Relaxed structures from a DFT study of interstitial O near the interface of SiO2 on Si(001) under 1.5% biaxial compression

They can include metastable forms and reference structures, such as a clean host or a free molecule. Learned potentials proposed many of the starting structures, and made any amorphous part.

A periodic cell (H12O139Si266, charge -1, net moment 1 μB), relaxed in HSE06:
417
Lattice="10.7253 10.7253 0 -10.7253 10.7253 0 0.5164 0.1638 30.357" pbc="T T T"
O -2.527 2.664 0.243
O -7.955 8.041 0.186
O 2.794 8.067 0.166
O -2.545 13.376 0.285
Si 1.655 6.984 0.632
Si 3.93 9.179 0.594
Si 4.353 14.811 0.65
Si 1.607 17.704 0.645
Si 1.257 1.296 0.705
Si -6.826 9.135 0.663
Si 1.26 11.998 0.722
Si 7.135 12.24 0.746
Si -6.32 14.664 0.691
Si -1.412 3.723 0.815
Si -3.388 7.249 0.827
Si -1.716 8.954 0.805
Si -3.573 12.214 0.822
Si -1.426 14.447 0.834
Si -3.387 17.976 0.804
Si -1.723 19.696 0.774
Si 2.815 5.292 1.851
Si 2.781 16.06 1.897
Si -2.505 5.422 2.009
Si -5.227 8.066 2.024
Si 0.117 8.08 2.016
Si 5.498 8.082 1.984
Si -7.943 10.753 1.968
Si 2.814 10.758 1.958
Si -2.522 16.151 2.011
Si 0.082 18.815 2.019
Si 8.17 10.686 2.131
Si 5.597 13.445 2.06
Si 0.042 2.579 2.205
Si -2.526 10.66 2.179
Si 0.054 13.312 2.205
Si -5.111 13.379 2.161
Si -6.573 6.649 3.332
Si 4.165 6.64 3.292
Si 4.168 12.09 3.35
Si 1.485 4.02 3.35
Si -3.839 4.086 3.429
Si -1.139 6.683 3.424
Si -9.281 9.428 3.382
Si 1.466 9.435 3.373
Si -6.578 12.046 3.396
Si 1.478 14.749 3.37
Si -1.156 17.408 3.429
Si -3.985 9.411 3.484
Si 6.739 9.419 3.454
Si -3.83 14.812 3.458
Si -1.219 11.982 3.577
Si 9.483 11.974 3.56
Si -7.915 8.033 4.701
Si 2.821 8.021 4.678
Si 2.823 13.414 4.746
Si -2.569 18.766 4.749
Si -2.559 2.694 4.817
Si 0.179 5.341 4.789
Si -5.24 5.372 4.779
Si -2.557 8.031 4.756
Si -5.283 10.747 4.849
Si 5.446 10.769 4.813
Si -7.913 13.413 4.753
Si -2.545 13.419 4.834
Si -5.244 16.107 4.778
Si 0.169 16.073 4.798
Si -10.576 10.683 4.866
Si 0.171 10.68 4.869
Si 1.509 6.712 6.126
Si 4.117 9.367 6.12
Si 4.155 14.748 6.142
Si -6.573 14.751 6.139
Si 1.501 17.437 6.136
Si -1.181 4.009 6.161
Si -3.893 6.709 6.152
Si -1.224 9.349 6.171
Si -6.616 9.357 6.151
Si -9.245 12.076 6.163
Si -3.912 12.092 6.184
Si 1.496 12.078 6.162
Si 6.81 12.093 6.176
Si -1.176 14.738 6.177
Si -3.896 17.442 6.152
Si -1.234 20.074 6.173
Si 0.137 2.671 7.548
Si -2.544 5.351 7.509
Si 2.827 5.373 7.523
Si -5.244 8.048 7.525
Si 0.138 8.017 7.514
Si 5.478 8.062 7.516
Si -7.93 10.715 7.529
Si -2.554 10.729 7.527
Si 2.805 10.711 7.521
Si 8.164 10.731 7.526
Si -5.243 13.43 7.54
Si 5.482 13.426 7.54
Si -2.546 16.082 7.512
Si 2.828 16.097 7.524
Si 0.131 18.744 7.518
Si 0.149 13.395 7.551
Si 1.487 4.02 8.891
Si -1.197 6.678 8.881
Si 4.159 6.715 8.911
Si -3.912 9.402 8.895
Si 1.453 9.377 8.89
Si 6.81 9.405 8.896
Si -6.586 12.073 8.876
Si -1.214 12.06 8.918
Si 4.14 12.071 8.877
Si 9.504 12.061 8.919
Si 1.493 14.745 8.897
Si -3.88 14.754 8.904
Si 6.844 14.752 8.902
Si -1.198 17.405 8.888
Si 4.16 17.432 8.918
Si 1.448 20.1 8.895
Si -2.56 8.025 10.219
Si -2.561 18.753 10.22
Si 0.14 5.34 10.259
Si 2.796 8.057 10.279
Si 0.127 10.71 10.281
Si -5.255 10.764 10.258
Si 5.468 10.767 10.262
Si -7.897 13.41 10.269
Si -2.556 13.409 10.297
Si 2.832 13.409 10.275
Si 8.162 13.409 10.299
Si -5.21 16.097 10.275
Si 0.143 16.065 10.263
Si 5.514 16.089 10.282
Si 2.798 18.778 10.28
Si 0.122 21.434 10.28
Si -3.866 6.708 11.642
Si 1.478 6.667 11.636
Si -6.596 9.438 11.628
Si -1.249 9.351 11.605
Si 4.127 9.441 11.631
Si 9.475 9.352 11.608
Si -9.235 12.056 11.621
Si 1.491 12.06 11.629
Si -6.542 14.748 11.644
Si -3.864 17.436 11.642
Si 1.483 17.388 11.643
Si -1.195 4.024 11.653
Si -3.948 12.099 11.666
Si 6.77 12.104 11.671
Si -1.19 14.748 11.657
Si 4.183 14.745 11.657
Si -5.23 8.092 12.941
Si 5.496 8.097 12.938
Si -2.635 10.669 12.948
Si 8.086 10.674 12.945
Si 0.162 2.662 12.982
Si -2.532 5.365 13.037
Si 2.869 5.364 13.018
Si 0.058 7.963 12.957
Si 0.167 13.392 12.996
Si -2.527 16.093 13.037
Si 2.87 16.085 13.035
Si 0.065 18.69 12.956
Si -7.917 10.757 13.055
Si 2.807 10.761 13.062
Si -5.246 13.458 13.111
Si 5.471 13.454 13.129
Si 1.41 9.298 14.25
Si -1.272 12.016 14.218
Si 9.449 12.02 14.213
Si 4.222 6.784 14.34
Si 1.414 20.023 14.253
Si 1.54 3.982 14.352
Si -3.946 9.367 14.403
Si 6.775 9.379 14.399
Si 1.54 14.71 14.383
Si 4.224 17.51 14.354
Si -1.226 6.688 14.463
Si -6.589 12.099 14.497
Si 4.125 12.1 14.521
Si -3.863 14.829 14.471
Si 6.861 14.829 14.479
Si -1.217 17.417 14.46
Si 0.001 10.583 15.545
Si 10.735 10.599 15.537
Si 0.206 5.309 15.711
Si 2.777 8.064 15.653
Si -2.488 13.361 15.678
Si 8.239 13.361 15.681
Si 0.207 16.051 15.735
Si 2.779 18.794 15.667
Si -5.028 5.684 15.817
Si 5.705 5.695 15.8
Si -2.611 8.046 15.818
Si 8.132 8.069 15.795
Si -5.241 10.726 15.823
Si 5.481 10.724 15.837
Si 3.014 2.921 15.876
Si 2.992 13.63 15.924
O -9.646 11.613 16.248
O 1.062 11.582 16.289
Si -0.775 3.605 16.928
Si -0.779 14.331 16.926
Si 4.175 4.555 17.002
Si 1.761 6.471 17.009
Si 4.165 15.275 17.026
Si 1.762 17.214 17.044
Si -6.804 9.508 17.076
Si 3.916 9.489 17.076
Si -1.458 9.593 17.068
Si 9.277 9.613 17.061
Si -3.592 11.855 17.078
Si 7.131 11.864 17.088
Si 0.837 2 17.402
O 2.348 2.593 17.393
Si 6.806 7.041 17.438
Si 0.798 12.706 17.426
O 2.314 13.294 17.436
Si -3.936 7.022 17.481
O 2.976 5.529 17.552
O -2.509 10.738 17.588
O 8.223 10.752 17.587
O 2.971 16.257 17.573
H 2.993 10.434 17.755
H -7.727 10.457 17.751
H -1.182 4.011 18.28
O 1.075 7.108 18.33
O -5.798 14.67 18.3
H -1.178 14.717 18.285
O 4.937 14.695 18.325
O -0.885 8.859 18.41
O -4.114 12.651 18.395
O 6.615 12.674 18.399
O 1.104 17.87 18.374
O -0.877 19.597 18.397
Si -5.485 8.412 18.619
Si 5.264 8.414 18.608
O 0.363 1.241 18.736
O 0.245 11.959 18.747
O -3.265 4.361 19.132
Si -0.237 7.559 19.133
Si -4.527 14.058 19.065
Si 6.198 14.067 19.096
O -3.265 15.077 19.058
O -1.269 17.039 19.092
Si -0.244 18.298 19.135
O -1.287 6.321 19.168
Si -2.842 16.637 19.279
Si -2.857 5.922 19.365
O 5.853 9.706 19.446
O -4.855 9.669 19.485
O -6.139 7.413 19.751
O 4.68 7.387 19.752
Si 0.009 1.257 20.309
Si -0.014 11.975 20.34
O 0.238 7.995 20.607
O 9.135 11.917 20.575
O -4.99 13.806 20.571
O 5.716 13.805 20.592
O 0.139 18.733 20.638
O -1.586 11.901 20.758
O -3.114 16.941 20.85
O 0.603 2.613 20.919
O -3.126 6.227 20.947
Si 5.498 10.291 20.928
O -10.057 10.636 20.927
O 0.694 10.638 20.923
O 4.462 11.528 20.935
O 0.596 13.35 20.878
Si -5.201 10.246 20.967
O -6.198 11.51 20.977
O 3.173 2.988 21.251
O 3.153 13.75 21.269
Si -6.31 7.534 21.368
Si 4.496 7.543 21.367
Si -6.109 13.056 21.454
Si 4.583 13.055 21.46
Si 0.07 9.286 21.56
O -3.835 10.737 21.646
O 6.857 10.853 21.558
Si -0.017 20.044 21.576
O 2.992 7.111 21.744
O 4.804 9.083 21.742
O 1.477 4.905 21.837
O -5.921 9.051 21.787
O -1.527 9.494 21.757
O 9.124 9.591 21.754
Si 8.427 11.053 21.767
Si 1.672 14.056 21.84
O 1.42 15.664 21.757
O 2.897 17.906 21.769
Si 1.706 3.291 21.871
Si -2.266 10.925 21.87
O -5.346 6.522 22.16
O 5.491 6.601 22.204
Si -3.74 16.738 22.335
Si -3.845 5.984 22.39
Si 2.311 5.996 22.689
Si 2.178 16.765 22.662
O -3.847 4.435 22.849
O -3.806 15.184 22.796
O 0.789 9.056 22.968
O -5.597 13.211 22.979
O 5.09 13.186 22.985
O 0.67 19.818 23.001
O 8.7 11.819 23.142
O 1.508 2.647 23.333
O 1.415 13.442 23.306
O -2.034 11.502 23.353
O 3.329 15.95 23.447
O -2.898 17.537 23.44
O 3.458 5.167 23.461
O -3.181 6.832 23.6
O 1.416 6.685 23.831
Si 6.109 14.114 23.838
Si -4.57 14.165 23.797
O 1.191 17.405 23.757
H 1.935 3.026 24.104
H 1.869 13.796 24.074
Si 0.646 8.046 24.215
Si 0.576 18.817 24.258
O -0.887 7.655 24.422
O -3.549 13.221 24.598
Si 8.155 11.935 24.666
O 7.116 13.193 24.671
O -0.921 18.605 24.747
Si -2.722 11.857 24.764
Si -2.286 7.086 24.923
O -5.366 15.003 24.924
O 5.25 14.99 24.9
Si -2.362 17.91 24.928
Si 3.932 5.014 24.99
O 5.379 10.169 24.979
Si 3.838 15.749 24.954
O -3.686 10.637 25.24
O 7.617 10.556 25.196
O 1.206 8.751 25.524
O 1.432 19.44 25.456
O 9.429 12.367 25.56
O 2.681 14.825 25.617
O 2.81 4.054 25.665
O 4.043 6.414 25.737
O 7.38 8.137 25.723
O -2.12 16.506 25.747
O 3.988 17.17 25.685
O -2.094 5.71 25.765
O -1.55 12.107 25.839
O -2.913 8.197 25.92
Si 6.501 9.532 26.028
O -5.42 8.726 26.072
Si -3.95 9.39 26.239
H -7.878 10.587 26.357
H 2.907 10.366 26.455
O 0.677 13.399 26.514
O 0.809 2.686 26.582
O 5.185 8.639 26.678
Si -6.304 7.554 26.772
Si 2.008 9.274 26.826
Si -8.625 9.391 26.752
Si -0.708 2.239 26.904
Si 1.964 14.26 26.943
Si 2.094 3.525 27.004
Si 4.268 7.419 27
Si -0.813 12.957 26.985
Si -1.95 15.928 27.238
O -1.545 3.567 27.314
Si -1.883 5.144 27.267
O -1.635 14.327 27.276
O 2.808 7.996 27.437
O -7.613 8.273 27.379
O 6.85 10.202 27.549
O 3.007 13.318 27.717
O -3.806 9.942 27.764
O -7.625 13.257 27.769
O -5.373 14.654 27.812
O 5.181 14.858 27.77
O 0.984 20.519 27.846
O -5.46 6.791 27.927
O 0.918 9.838 27.886
O 1.588 15.506 27.889
O 1.717 4.769 27.956
O -0.652 5.963 27.962
O -0.735 16.717 27.996
O -3.236 5.382 28.109
O 10.053 11.863 28.099
O -5.416 11.996 28.081
O 5.252 12.184 28.141
O -3.306 16.215 28.059
O 4.911 6.503 28.186
O -0.663 11.958 28.259
Si -6.16 13.381 28.41
Si 4.456 13.537 28.382
Si 5.923 16.136 28.449
Si -4.825 16.014 28.519
Si 6.096 10.934 28.736
Si 0.592 5.467 28.876
Si 0.021 10.646 28.936
Si 10.777 10.629 28.858
Si -4.599 10.835 28.851
Si 0.522 16.202 28.873
O -1.057 9.621 29.591
O 9.734 9.604 29.562
O 5.092 9.974 29.602
O 1.307 6.655 29.691
O -5.634 9.9 29.665
O 1.304 17.364 29.674
H -3.16 17.893 29.736
H -3.153 7.191 29.752
O 7.127 11.595 29.807
O 0.009 4.379 29.915
O -3.603 11.571 29.877
O -0.03 15.105 29.917
O -6.287 13.65 30.004
O 4.285 13.861 29.962
O -9.807 11.171 30.111
H 2.289 13.119 30.105
O -4.868 15.822 30.138
O 5.72 16.028 30.064
H 2.338 2.478 30.178
O 0.881 11.09 30.231

A periodic cell (H12O139Si266, charge -2), relaxed in HSE06:
417
Lattice="10.7253 10.7253 0 -10.7253 10.7253 0 0.5164 0.1638 30.357" pbc="T T T"
O -7.903 8.049 0.183
O 2.788 8.041 0.174
O -2.54 2.651 0.292
O -2.49 13.374 0.253
Si 1.643 6.954 0.625
Si -6.786 9.161 0.645
Si -6.367 14.703 0.61
Si 4.387 14.734 0.639
Si 3.904 9.148 0.655
Si -9.452 11.978 0.707
Si 1.29 11.971 0.749
Si 1.691 17.685 0.657
Si -3.374 7.227 0.819
Si -1.688 8.92 0.787
Si -3.538 12.215 0.77
Si 7.156 12.219 0.836
Si -3.379 17.947 0.823
Si -1.696 19.636 0.804
Si -1.44 3.712 0.896
Si -1.372 14.413 0.868
Si 2.797 5.277 1.855
Si 2.827 16.018 1.89
Si 0.115 8.049 2.022
Si -5.206 8.066 2.005
Si 5.506 8.058 2.002
Si 2.813 10.734 2.011
Si -7.91 10.753 1.974
Si -2.493 16.127 2.014
Si 0.125 18.775 2.021
Si -2.531 5.416 2.056
Si -2.51 10.653 2.135
Si -5.112 13.401 2.06
Si 5.599 13.416 2.112
Si 0.057 2.548 2.209
Si 8.209 10.643 2.159
Si 0.075 13.267 2.243
Si -6.551 6.64 3.316
Si 4.156 6.622 3.298
Si 1.48 4.006 3.357
Si -1.143 6.674 3.443
Si -9.263 9.422 3.377
Si 1.451 9.407 3.394
Si -6.548 12.074 3.364
Si 4.167 12.069 3.393
Si 1.495 14.736 3.373
Si -3.838 14.794 3.423
Si -1.136 17.392 3.436
Si -3.856 4.081 3.467
Si -3.965 9.416 3.458
Si 6.746 9.402 3.472
Si -1.225 11.948 3.584
Si 9.502 11.956 3.579
Si -7.902 8.021 4.687
Si 2.82 8.007 4.692
Si -7.897 13.412 4.744
Si -2.552 2.684 4.825
Si 0.178 5.332 4.796
Si -5.249 5.379 4.796
Si -2.555 8.043 4.752
Si -5.266 10.758 4.818
Si 5.458 10.755 4.838
Si -2.554 13.407 4.816
Si 2.824 13.411 4.767
Si -5.238 16.091 4.767
Si 0.183 16.06 4.802
Si -2.555 18.753 4.756
Si -10.557 10.668 4.875
Si 0.161 10.661 4.884
Si -3.896 6.727 6.142
Si 1.5 6.705 6.136
Si -6.605 9.367 6.121
Si 4.111 9.361 6.131
Si -6.573 14.752 6.141
Si -3.897 17.433 6.146
Si 1.508 17.439 6.134
Si -1.186 4.012 6.166
Si -1.235 9.346 6.188
Si -9.234 12.08 6.157
Si -3.913 12.092 6.179
Si 1.484 12.075 6.165
Si 6.815 12.096 6.191
Si -1.184 14.729 6.163
Si 4.148 14.757 6.157
Si -1.229 20.073 6.181
Si 0.141 2.678 7.541
Si -2.554 5.372 7.494
Si 2.825 5.375 7.526
Si 0.128 8.015 7.521
Si -5.244 8.065 7.513
Si 5.478 8.057 7.515
Si -7.92 10.715 7.51
Si -2.562 10.735 7.534
Si 2.796 10.716 7.523
Si 8.171 10.737 7.534
Si -5.244 13.428 7.536
Si 0.137 13.395 7.55
Si 5.484 13.441 7.547
Si -2.547 16.077 7.505
Si 2.824 16.107 7.536
Si 0.138 18.745 7.52
Si 1.475 4.031 8.893
Si -1.224 6.69 8.881
Si 4.15 6.723 8.913
Si -3.925 9.413 8.897
Si 1.437 9.386 8.889
Si 6.803 9.415 8.892
Si -6.595 12.075 8.868
Si -1.226 12.069 8.923
Si 4.128 12.087 8.872
Si 9.506 12.083 8.918
Si -3.888 14.758 8.899
Si 1.478 14.753 8.894
Si 6.839 14.791 8.897
Si -1.203 17.409 8.879
Si 4.161 17.456 8.913
Si 1.457 20.115 8.885
Si 0.112 5.359 10.247
Si -2.576 8.044 10.229
Si -2.565 18.763 10.207
Si 2.784 8.075 10.273
Si 0.112 10.718 10.285
Si -5.27 10.77 10.257
Si 5.456 10.785 10.251
Si -7.905 13.416 10.257
Si -2.568 13.42 10.298
Si 2.82 13.425 10.274
Si 8.163 13.456 10.281
Si -5.219 16.103 10.268
Si 0.133 16.074 10.26
Si 5.509 16.123 10.289
Si 2.804 18.799 10.277
Si 0.135 21.459 10.266
Si 1.489 1.354 11.63
Si 4.16 4.032 11.628
Si 1.437 6.695 11.612
Si 6.844 6.729 11.623
Si -1.272 9.373 11.62
Si 9.48 9.38 11.57
Si -6.608 9.46 11.648
Si 4.109 9.466 11.621
Si 1.476 12.072 11.625
Si 6.756 12.16 11.626
Si 1.482 17.409 11.621
Si -1.2 4.051 11.666
Si -3.886 6.747 11.669
Si -3.976 12.114 11.656
Si -1.209 14.768 11.655
Si 4.167 14.776 11.652
Si 5.474 8.118 12.912
Si 8.088 10.738 12.859
Si 0.07 18.72 12.916
Si 0.17 2.695 12.996
Si -2.54 5.403 13.049
Si 2.817 5.382 12.964
Si 0.051 8 12.971
Si -5.251 8.13 12.989
Si -2.673 10.694 12.952
Si 0.145 13.401 12.985
Si -2.548 16.119 13.023
Si 2.849 16.11 13.036
Si -7.921 10.788 13.078
Si 2.79 10.785 13.066
Si -5.269 13.47 13.097
Si 5.454 13.483 13.114
Si -1.315 12.048 14.211
Si 9.447 12.036 14.181
Si 1.397 20.047 14.248
Si 4.155 6.785 14.262
Si 1.394 9.336 14.281
Si 6.791 9.452 14.289
Si 1.546 4.02 14.374
Si 1.511 14.725 14.368
Si -3.922 14.867 14.436
Si -1.237 17.486 14.405
Si 4.187 17.533 14.384
Si -1.228 6.724 14.479
Si -3.977 9.431 14.456
Si -6.603 12.143 14.529
Si 4.108 12.135 14.518
Si 6.847 14.851 14.469
Si 10.704 10.609 15.533
Si 2.791 8.085 15.636
Si -0.035 10.641 15.554
Si -2.519 13.432 15.648
Si 8.237 13.378 15.646
Si 0.205 5.346 15.736
Si 5.666 5.772 15.699
Si 8.078 8.131 15.681
Si 0.159 16.087 15.67
Si 2.735 18.825 15.7
Si -5.054 5.684 15.825
Si -2.607 8.103 15.83
Si 5.488 10.732 15.759
Si 3.035 2.984 15.93
Si -5.249 10.816 15.908
Si 2.953 13.658 15.933
O 0.971 11.734 16.241
O 1.054 0.888 16.258
Si -0.786 3.612 16.915
Si -0.876 14.459 16.942
Si 4.22 4.646 17.033
Si 1.766 6.525 17.03
Si 4.029 9.441 17.037
Si 9.223 9.616 17.022
Si 7.111 11.874 17.023
Si 1.683 17.211 17.03
Si -6.813 9.524 17.103
Si -1.487 9.67 17.108
Si 4.124 15.299 17.054
Si 6.972 6.886 17.239
Si -3.578 12.006 17.154
Si 0.823 1.999 17.413
O 2.33 2.6 17.409
Si 0.713 12.814 17.426
O 2.245 13.367 17.443
Si -3.921 7.02 17.457
O 2.951 5.546 17.562
O -2.527 10.831 17.626
O 8.221 10.802 17.557
O 2.929 16.298 17.567
H 3.087 10.395 17.695
H -7.73 10.435 17.837
H -1.396 14.942 18.234
H -1.239 4.004 18.259
O 1.05 7.178 18.334
O 6.564 12.712 18.306
O -5.731 14.814 18.349
O 0.905 17.73 18.346
O -0.939 8.902 18.447
O 4.877 14.74 18.381
O -0.894 19.637 18.363
Si 5.444 8.276 18.47
O -3.944 12.92 18.456
Si -5.451 8.406 18.601
O 0.182 11.987 18.712
O 0.362 1.241 18.763
O -1.298 6.33 19.144
Si -0.268 7.591 19.141
Si 6.149 14.051 19.087
O -3.319 4.358 19.169
Si -4.48 14.271 19.204
Si -0.302 18.38 19.19
O 5.918 9.67 19.28
Si -2.862 5.912 19.352
O 4.527 7.394 19.5
O -4.827 9.674 19.462
O -3.338 15.38 19.458
O -1.427 17.284 19.516
O -6.031 7.383 19.761
Si -2.837 16.786 20.163
Si 0.103 1.37 20.349
O 6.776 7.207 20.256
Si -0.054 11.984 20.304
O 0.405 18.934 20.541
O 0.142 8.011 20.646
O 5.692 13.661 20.566
O -1.621 11.946 20.739
O -5.025 13.842 20.655
O 0.662 2.802 20.789
Si 5.689 10.106 20.824
O 9.26 12.023 20.753
O -3.089 6.22 20.948
Si -5.212 10.267 20.924
O 0.635 10.641 20.892
O -6.223 11.515 20.894
O 0.601 13.331 20.855
O 4.571 11.288 21.023
Si 5.092 7.277 21.075
O -9.899 10.82 21.058
O 3.172 13.482 21.323
O 3.167 2.947 21.401
Si -6.228 7.537 21.366
O 7.012 10.834 21.395
Si 4.636 12.838 21.464
Si -6.112 13.019 21.497
O 3.482 7.053 21.649
Si 0.001 9.321 21.576
O -3.874 10.787 21.632
Si 0.191 20.144 21.575
O 1.644 5.079 21.658
O 5.314 8.807 21.681
O 9.317 9.599 21.737
O 1.579 15.577 21.668
O -2.471 16.393 21.715
O 2.99 17.851 21.742
Si 1.701 3.468 21.822
O -5.922 9.075 21.761
O -1.581 9.577 21.833
Si 8.531 11.006 21.786
Si 1.714 13.958 21.82
Si -2.316 11.015 21.872
O 5.66 6.11 22.133
O -5.254 6.591 22.233
Si -3.773 5.979 22.399
Si 2.596 6.09 22.513
Si 2.285 16.683 22.593
O -3.843 4.415 22.829
Si -3.669 16.424 22.793
O 0.705 9.132 23.002
O -5.584 12.99 23.03
O 5.176 13.068 22.983
O 0.841 19.804 23.01
O 1.234 2.95 23.281
O 8.642 11.555 23.3
O -2.139 11.693 23.327
O 1.368 13.438 23.308
O 3.48 5.061 23.422
O -3.772 14.932 23.405
O 3.417 15.868 23.412
O -3.033 6.766 23.612
O 1.686 6.831 23.64
O 1.293 17.319 23.687
Si 6.136 14.075 23.803
O -3.347 17.464 24.004
H 1.606 3.358 24.066
H 1.84 13.786 24.067
Si -4.737 13.861 24.093
Si 0.768 8.024 24.164
Si 0.619 18.703 24.163
O -0.936 18.42 24.396
O -0.699 7.462 24.505
Si 8.015 11.825 24.745
O 7.16 13.189 24.676
Si -2.722 11.74 24.823
Si -2.141 6.947 24.948
O 5.281 14.91 24.898
Si 3.876 15.681 24.93
Si 3.786 4.922 24.974
O -3.832 12.882 24.995
O -5.727 14.608 25.122
Si -2.237 17.812 25.1
O -3.437 10.331 25.175
O 7.106 10.568 25.242
O 1.337 8.709 25.498
O 1.262 19.227 25.537
O 2.472 4.236 25.645
O 4.118 6.343 25.65
O 2.717 14.766 25.603
O -2.017 5.524 25.73
O 4.011 17.098 25.669
O 9.233 12.046 25.785
O -1.495 12.053 25.824
O -1.889 16.435 25.888
O -2.783 7.986 26.03
O 7.954 8.206 26.147
O -5.3 8.582 26.051
O 5.403 8.644 26.085
H -7.996 10.468 26.145
Si -3.819 9.209 26.258
Si 6.841 9.366 26.292
H 2.906 10.503 26.328
O 0.767 13.288 26.497
O 0.742 2.542 26.574
Si -6.261 7.48 26.747
Si 4.497 7.467 26.736
Si -8.666 9.286 26.696
Si 2.142 9.324 26.744
Si 2.039 14.166 26.931
Si -0.76 2.093 26.981
Si 2.001 3.458 26.969
Si -0.72 12.851 26.977
Si -1.857 5.033 27.259
O 3.157 8.173 27.3
O -7.562 8.252 27.306
O -1.574 3.442 27.351
O -1.496 14.223 27.355
Si -1.802 15.816 27.365
O -7.55 13.244 27.549
O -3.79 9.907 27.735
O 3.104 13.213 27.672
O 5.247 14.782 27.748
O 6.893 9.991 27.79
O -5.386 14.756 27.772
O -0.622 5.861 27.934
O -5.47 6.711 27.937
O 5.298 6.707 27.929
O 1.095 9.763 27.901
O 1.672 15.381 27.92
O 1.037 20.476 27.861
O -5.344 12.054 28.05
O 1.676 4.569 28.086
O -3.207 5.343 28.082
O 5.365 12.107 28.083
O -0.625 16.634 28.13
O -0.562 11.831 28.227
O 10.081 11.788 28.225
O -3.173 16.066 28.163
Si -6.142 13.431 28.305
Si 4.539 13.456 28.355
Si 5.957 16.072 28.441
Si -4.745 16.072 28.465
Si -4.564 10.85 28.802
Si 0.584 5.408 28.915
Si 10.829 10.529 28.917
Si 0.143 10.551 28.93
Si 6.105 10.896 28.859
Si 0.664 16.112 28.941
O 1.35 6.629 29.637
O -0.94 9.52 29.561
O 9.771 9.496 29.575
O -5.618 9.952 29.64
H -3.136 7.141 29.746
O 5.029 9.988 29.653
O 1.459 17.306 29.661
H -3.149 17.897 29.747
O -3.528 11.56 29.811
O 7.125 11.572 29.896
O -6.349 13.718 29.893
O 4.376 13.753 29.938
O -0.047 4.425 30.01
O 0.133 15.043 30.018
H 2.303 2.389 30.096
H 2.333 13.103 30.146
O 5.76 15.946 30.052
O -5 15.955 30.068
O -9.768 11.038 30.188
O 0.962 11.041 30.23
